Relaxed structures: Sc2SbSe

Films of Sc2SbSe with (001) faces were cut to different thicknesses. Each has the bulk's composition, and bare surfaces. Indices refer to the conventional cell of the ordered crystal (Pnma). The in-plane lattice was held at the bulk's, and all atoms relaxed.

Sc2SbSe (Pnma), relaxed in PBEsol:
{"group": "Pnma", "cell": {"a": 6.768, "b": 3.96, "c": 13.441}, "sites": [["Sb", "4c", 0.0951, 0.25, 0.1449], ["Sc", "4c", 0.1592, 0.25, 0.7583], ["Sc", "4c", 0.2387, 0.75, 0.9982], ["Se", "4c", 0.0796, 0.75, 0.3988]]}

The (001) surface of Sc2SbSe (Pnma), 6.7 Å film, relaxed in r2SCAN:
8
Lattice="6.8396 0 0 0 4.0261 0 0 0 19.5031" pbc="T T F"
Sc 0.821 1.007 6.976
Sb 6.089 3.02 7.897
Se 2.935 1.007 8.242
Sc 1.716 3.02 9.706
Sc 5.123 1.007 9.797
Se 3.905 3.02 11.261
Sb 0.75 1.007 11.606
Sc 6.019 3.02 12.527

The (001) surface of Sc2SbSe (Pnma), 6.7 Å film, relaxed in PBEsol:
8
Lattice="6.7684 0 0 0 3.9601 0 0 0 19.5031" pbc="T T F"
Sc 0.822 0.99 7.003
Sb 5.993 2.97 7.913
Se 2.937 0.99 8.241
Sc 1.69 2.97 9.681
Sc 5.079 0.99 9.822
Se 3.831 2.97 11.262
Sb 0.776 0.99 11.59
Sc 5.946 2.97 12.5

The (001) surface of Sc2SbSe (Pnma), 13.4 Å film, relaxed in r2SCAN:
16
Lattice="6.8396 0 0 0 4.0261 0 0 0 26.2258" pbc="T T F"
Sc 0.877 1.007 6.889
Sb 6.142 3.02 7.849
Se 2.958 1.007 8.211
Sc 5.213 1.007 9.728
Sc 1.729 3.02 9.674
Se 3.999 3.02 11.091
Sb 0.667 1.007 11.672
Sc 5.774 3.02 13.007
Sc 2.354 3.02 13.219
Sb 4.087 1.007 14.554
Se 0.579 3.02 15.135
Sc 1.793 1.007 16.498
Sc 5.149 3.02 16.551
Se 6.378 1.007 18.015
Sb 2.722 3.02 18.377
Sc 4.297 1.007 19.337

The (001) surface of Sc2SbSe (Pnma), 13.4 Å film, relaxed in PBEsol:
16
Lattice="6.7684 0 0 0 3.9601 0 0 0 26.2258" pbc="T T F"
Sc 0.88 0.99 6.99
Sb 6.029 2.97 7.888
Se 2.97 0.99 8.254
Sc 1.691 2.97 9.698
Sc 5.176 0.99 9.793
Se 3.93 2.97 11.117
Sb 0.683 0.99 11.695
Sc 5.716 2.97 12.978
Sc 2.332 2.97 13.248
Sb 4.067 0.99 14.53
Se 0.546 2.97 15.109
Sc 1.792 0.99 16.433
Sc 5.075 2.97 16.528
Se 6.354 0.99 17.972
Sb 2.645 2.97 18.338
Sc 4.264 0.99 19.236

The (001) surface of Sc2SbSe (Pnma), 20.2 Å film, relaxed in r2SCAN:
24
Lattice="6.8396 0 0 0 4.0261 0 0 0 32.9485" pbc="T T F"
Sc 0.859 1.007 6.855
Sb 6.122 3.02 7.81
Se 2.942 1.007 8.173
Sc 1.713 3.02 9.636
Sc 5.194 1.007 9.692
Se 3.983 3.02 11.053
Sb 0.647 1.007 11.634
Sc 5.76 3.02 12.974
Sc 2.329 3.02 13.17
Sb 4.057 1.007 14.513
Se 0.566 3.02 15.101
Sc 1.776 1.007 16.457
Sc 5.063 3.02 16.491
Se 6.274 1.007 17.847
Sb 2.783 3.02 18.436
Sc 4.511 1.007 19.779
Sc 1.079 1.007 19.975
Sb 6.193 3.02 21.314
Se 2.857 1.007 21.895
Sc 5.126 1.007 23.312
Sc 1.645 3.02 23.256
Se 3.898 3.02 24.775
Sb 0.717 1.007 25.138
Sc 5.98 3.02 26.093

The (001) surface of Sc2SbSe (Pnma), 20.2 Å film, relaxed in PBEsol:
24
Lattice="6.7684 0 0 0 3.9601 0 0 0 32.9485" pbc="T T F"
Sc 0.864 0.99 6.991
Sb 6.013 2.97 7.891
Se 2.953 0.99 8.257
Sc 1.676 2.97 9.701
Sc 5.158 0.99 9.795
Se 3.915 2.97 11.119
Sb 0.661 0.99 11.697
Sc 5.701 2.97 12.989
Sc 2.306 2.97 13.236
Sb 4.032 0.99 14.528
Se 0.536 2.97 15.114
Sc 1.772 0.99 16.449
Sc 4.997 2.97 16.499
Se 6.232 0.99 17.834
Sb 2.736 2.97 18.421
Sc 4.463 0.99 19.713
Sc 1.068 0.99 19.96
Sb 6.107 2.97 21.251
Se 2.853 0.99 21.829
Sc 5.093 0.99 23.247
Sc 1.611 2.97 23.153
Se 3.816 2.97 24.691
Sb 0.755 0.99 25.057
Sc 5.905 2.97 25.957
